Relaxed surfaces of TiNb2C2 (R-3m)

Miller indices refer to the conventional cell with roughly a = 3.1 Å, c = 22.2 Å. A slab's termination, or an adsorbate's site, needn't be the most stable one. Unless it was free, the lattice is the bulk crystal's, which may come from another functional.

A (01-15) slab (8 C, 8 Nb and 4 Ti atoms), relaxed in r2SCAN:
20
Lattice="3.1244 0 0 1.5622 8.6753 0 0 0 22.237" pbc="T T F"
C 3.123 4.606 7.513
Nb 1.561 6.024 7.513
C 3.124 1.516 7.689
Ti 1.562 3.051 7.771
Nb 1.562 0.106 7.945
Nb 3.123 4.688 9.756
C 1.562 3.191 9.881
Ti 3.124 1.659 10.011
C 1.562 0.103 10.057
Nb 1.563 7.266 10.187
Nb 1.561 3.287 12.05
Ti 1.563 0.219 12.226
C 3.124 1.774 12.18
C 1.563 7.362 12.356
Nb 3.126 5.865 12.481
Nb 3.125 1.772 14.292
C 1.563 0.362 14.548
Ti 1.563 7.502 14.466
Nb 1.563 4.529 14.724
C 3.125 5.948 14.724

A (01-15) slab with O added as an adsorbate (16 C, 16 Nb, 1 O and 8 Ti atoms), relaxed in r2SCAN with the first 20 atoms held:
41
Lattice="6.2489 0 0 1.5622 8.6753 0 0 0 22.237" pbc="T T F"
C 3.123 4.606 6.263
C 6.248 4.606 6.263
Nb 1.561 6.024 6.263
Nb 4.686 6.024 6.263
C 3.124 1.516 6.439
C 6.248 1.516 6.439
Ti 1.562 3.051 6.521
Ti 4.686 3.051 6.521
Nb 1.562 0.106 6.695
Nb 4.686 0.106 6.695
Nb 3.123 4.688 8.506
Nb 6.248 4.688 8.506
C 1.562 3.191 8.631
C 4.686 3.191 8.631
C 1.562 0.103 8.807
C 4.687 0.103 8.807
Ti 3.124 1.659 8.761
Ti 6.249 1.659 8.761
Nb 1.563 7.266 8.937
Nb 4.687 7.266 8.937
Nb 1.565 3.289 10.806
Nb 4.681 3.292 10.807
C 3.124 1.77 10.933
C 6.25 1.774 10.924
Ti 1.57 0.225 10.973
Ti 4.68 0.226 10.971
C 1.558 7.358 11.107
C 4.692 7.364 11.108
Nb 3.128 5.857 11.23
Nb 6.249 5.855 11.238
Nb 6.251 1.763 13.003
Nb 3.125 1.811 13.091
Ti 1.55 7.498 13.207
Ti 4.699 7.508 13.208
C 1.565 0.376 13.277
C 4.684 0.376 13.265
C 3.123 6.027 13.41
Nb 1.598 4.54 13.522
Nb 4.652 4.537 13.523
C 6.25 5.987 13.504
O 3.12 3.374 14.375
